Relaxed structures: P63/mmc MoSe2(0001) on I-42m Cu2HgSiTe4(110)

11 cells of MoSe2(0001) on 2 of Cu2HgSiTe4(110), with [5-4-10] along [1-10]; the film is strained by +1.5% and −3.7% in the plane and +0.8% along its normal. The learned potential PET-MAD placed the film on the substrate, for up to three pairs of terminations. DFT then relaxed up to 6 Å on each side of the interface, with the rest of the substrate held and the rest of the film rigid, and the same atoms of each slab alone.

The strained slab of P63/mmc MoSe2(0001) alone (44 Mo and 88 Se atoms), relaxed in r2SCAN+rVV10:
132
Lattice="5.1226 6.9785 0 -9.5069 6.9785 0 0 0 38.4" pbc="T T F"
Se -3.668 2.881 7.604
Se -0.542 3.515 7.604
Se 2.583 4.15 7.604
Se -5.795 5.418 7.604
Se -2.669 6.053 7.604
Se 0.456 6.687 7.604
Se 3.582 7.322 7.604
Se -7.922 7.956 7.604
Se -4.796 8.591 7.604
Se -1.671 9.225 7.604
Se -3.798 11.763 7.604
Mo -1.911 2.229 9.271
Mo 1.215 2.864 9.271
Mo -4.038 4.767 9.271
Mo -0.912 5.402 9.271
Mo 2.213 6.036 9.271
Mo -6.165 7.305 9.271
Mo -3.04 7.939 9.271
Mo 0.086 8.573 9.271
Mo -5.167 10.477 9.271
Mo -2.041 11.111 9.271
Mo -4.168 13.649 9.271
Se -3.668 2.881 10.938
Se -0.542 3.515 10.938
Se 2.583 4.15 10.938
Se -5.795 5.418 10.938
Se -2.669 6.053 10.938
Se 0.456 6.687 10.938
Se 3.582 7.322 10.938
Se -7.922 7.956 10.938
Se -4.796 8.59 10.938
Se -1.671 9.225 10.938
Se -3.798 11.762 10.938
Se -1.917 2.203 14.229
Se 1.208 2.837 14.229
Se -4.044 4.74 14.229
Se -0.919 5.375 14.229
Se 2.207 6.009 14.229
Se -6.172 7.278 14.229
Se -3.046 7.912 14.229
Se 0.08 8.547 14.229
Se -5.173 10.45 14.229
Se -2.047 11.084 14.229
Se -4.175 13.622 14.229
Mo -3.673 2.855 15.9
Mo -0.547 3.489 15.9
Mo 2.578 4.124 15.9
Mo -5.8 5.393 15.9
Mo -2.674 6.027 15.9
Mo 0.451 6.661 15.9
Mo 3.577 7.296 15.9
Mo -7.927 7.93 15.9
Mo -4.802 8.565 15.9
Mo -1.676 9.199 15.9
Mo -3.803 11.737 15.9
Se -1.917 2.203 17.571
Se 1.209 2.837 17.571
Se -4.044 4.74 17.571
Se -0.918 5.375 17.571
Se 2.207 6.009 17.571
Se -6.171 7.278 17.571
Se -3.045 7.913 17.571
Se 0.08 8.547 17.571
Se -5.173 10.45 17.571
Se -2.047 11.085 17.571
Se -4.174 13.622 17.571
Se -3.668 2.844 20.846
Se -0.543 3.478 20.846
Se 2.583 4.112 20.846
Se -5.796 5.381 20.846
Se -2.67 6.016 20.846
Se 0.456 6.65 20.846
Se 3.581 7.284 20.846
Se -7.923 7.919 20.846
Se -4.797 8.553 20.846
Se -1.671 9.188 20.846
Se -3.799 11.725 20.846
Mo -1.912 2.192 22.516
Mo 1.214 2.826 22.516
Mo -4.039 4.729 22.516
Mo -0.914 5.364 22.516
Mo 2.212 5.998 22.516
Mo -6.166 7.267 22.516
Mo -3.041 7.902 22.516
Mo 0.085 8.536 22.516
Mo -5.168 10.439 22.516
Mo -2.042 11.074 22.516
Mo -4.169 13.611 22.516
Se -3.669 2.843 24.186
Se -0.543 3.478 24.186
Se 2.583 4.112 24.186
Se -5.796 5.381 24.186
Se -2.67 6.015 24.186
Se 0.456 6.65 24.186
Se 3.581 7.284 24.186
Se -7.923 7.918 24.186
Se -4.797 8.553 24.186
Se -1.672 9.187 24.186
Se -3.799 11.725 24.186
Se -1.914 2.184 27.481
Se 1.211 2.819 27.481
Se -4.041 4.722 27.481
Se -0.916 5.357 27.481
Se 2.21 5.991 27.481
Se -6.168 7.26 27.481
Se -3.043 7.894 27.481
Se 0.083 8.529 27.481
Se -5.17 10.432 27.481
Se -2.044 11.066 27.481
Se -4.171 13.604 27.481
Mo -3.67 2.836 29.143
Mo -0.545 3.471 29.143
Mo 2.581 4.105 29.143
Mo -5.797 5.374 29.143
Mo -2.672 6.008 29.143
Mo 0.454 6.643 29.143
Mo 3.579 7.277 29.143
Mo -7.925 7.912 29.143
Mo -4.799 8.546 29.143
Mo -1.673 9.18 29.143
Mo -3.8 11.718 29.143
Se -1.914 2.182 30.81
Se 1.212 2.817 30.81
Se -4.041 4.72 30.81
Se -0.916 5.354 30.81
Se 2.21 5.989 30.81
Se -6.168 7.258 30.81
Se -3.043 7.892 30.81
Se 0.083 8.526 30.81
Se -5.17 10.43 30.81
Se -2.044 11.064 30.81
Se -4.171 13.602 30.81
